Relaxed structures: P21/c SrNb2O6(010) on Cc Cu2SiSe3(010)

1 cell of SrNb2O6(010) on 2 of Cu2SiSe3(010), with [100] along [101]; the film is strained by +1.2% and −1.9% in the plane and +0.5% along its normal. The learned potential PET-MAD placed the film on the substrate, for up to three pairs of terminations. DFT then relaxed up to 6 Å on each side of the interface, with the rest of the substrate held and the rest of the film rigid, and the same atoms of each slab alone.

The strained slab of P21/c SrNb2O6(010) alone (28 Nb, 84 O and 14 Sr atoms), relaxed in r2SCAN+rVV10:
126
Lattice="-4.5452 6.3166 0 -8.761 -6.3166 0 0 0 33.6" pbc="T T F"
O -3.131 -1.144 7.192
O -5.528 2.209 7.182
O -5.903 -0.539 7.561
O -0.593 0.553 7.72
O -3.154 4.112 7.732
O -8.198 2.561 8.045
Nb -4.71 -1.855 8.19
Nb -6.897 1.175 8.21
Sr -9.775 -3.364 8.306
O -3.094 1.453 8.445
Nb -2.033 -0.282 8.468
Nb -4.369 2.963 8.466
Sr -11.628 0.094 8.738
O -5.677 4.391 9.049
O -6.079 -2.859 9.088
O -8.108 -0.059 9.091
O -3.907 -1.157 9.67
O -5.914 1.631 9.679
O -8.207 -4.308 9.946
O -10.17 -1.591 9.948
O -1.755 0.36 10.438
O -10.106 1.169 10.449
O -3.708 3.063 10.453
Nb -6.426 -3.571 10.915
Nb -8.698 -0.382 10.944
O -12.487 -0.514 11.029
Sr -7.091 3.409 11.039
O -7.586 -1.823 11.321
Nb -9.153 -5.118 11.444
Nb -11.409 -1.999 11.403
Sr -4.192 0.695 11.381
O -10.141 -3.612 11.948
O -7.752 0.954 11.933
O -5.024 -2.838 11.963
O -7.448 -4.364 12.403
O -9.968 -0.846 12.39
O -3.053 -1.225 12.771
O -5.627 2.353 12.78
O -5.71 -0.419 13.215
O -0.651 0.314 13.219
O -3.38 4.122 13.256
Sr -8.627 -2.532 13.805
Nb -4.802 -1.928 13.777
Nb -7.051 1.172 13.825
O -3.27 1.327 13.816
Nb -2.062 -0.44 14.226
Sr -11.545 0.169 14.194
O -8.143 2.621 14.185
Nb -4.357 2.777 14.178
O -8.037 -0.169 14.746
O -6.216 -2.682 14.783
O -5.707 4.366 14.789
O -3.815 -1.141 15.23
O -5.79 1.598 15.226
O -8.198 -4.297 15.58
O -10.168 -1.564 15.588
O -1.831 0.473 16.027
O -10.086 1.209 16.022
O -3.656 2.988 16.065
Nb -6.444 -3.599 16.582
O -12.521 -0.534 16.618
Nb -8.738 -0.384 16.632
Sr -7.167 3.322 16.615
Nb -9.184 -5.081 17.035
Nb -11.438 -1.982 16.986
O -7.65 -1.83 16.999
Sr -4.246 0.623 17.004
O -10.094 -3.579 17.6
O -5.034 -2.841 17.59
O -7.758 0.961 17.553
O -7.435 -4.38 18.039
O -10.007 -0.806 18.031
O -3.053 -1.225 18.387
O -5.627 2.353 18.396
O -5.71 -0.419 18.831
O -0.651 0.314 18.835
O -3.38 4.122 18.872
Sr -8.627 -2.532 19.421
Nb -4.802 -1.928 19.392
Nb -7.051 1.172 19.441
O -3.27 1.327 19.432
Nb -2.062 -0.44 19.843
Sr -11.545 0.169 19.81
O -8.143 2.621 19.801
Nb -4.357 2.777 19.795
O -6.216 -2.682 20.399
O -8.037 -0.169 20.362
O -5.707 4.366 20.405
O -3.815 -1.141 20.846
O -5.79 1.598 20.842
O -8.192 -4.35 21.222
O -10.238 -1.535 21.222
O -1.831 0.476 21.657
O -10.03 1.247 21.663
O -3.651 2.99 21.678
Nb -6.444 -3.553 22.195
Nb -8.742 -0.337 22.233
Sr -7.211 3.264 22.285
O -7.7 -1.858 22.55
O -12.542 -0.536 22.49
Sr -4.454 0.449 22.609
Nb -9.203 -5.11 22.696
Nb -11.422 -2.052 22.663
O -5.104 -2.636 23.143
O -7.608 0.863 23.139
O -10.058 -3.524 23.188
O -7.4 -4.322 23.663
O -9.954 -0.758 23.657
O -2.864 -1.099 23.865
O -5.389 2.397 23.869
O -5.784 -0.477 24.641
O -0.65 0.593 24.635
O -3.172 4.097 24.64
Sr -8.466 -2.399 24.897
O -8.129 2.637 25.022
Nb -4.844 -2.172 25.169
Sr -11.545 0.193 25.169
Nb -7.102 0.985 25.169
Nb -2.172 -0.465 25.401
Nb -4.503 2.789 25.387
O -3.181 1.4 25.527
O -6.239 -2.997 25.933
O -8.319 -0.091 25.925
O -5.441 4.56 26.015
O -3.688 -1.226 26.386
O -5.846 1.778 26.398
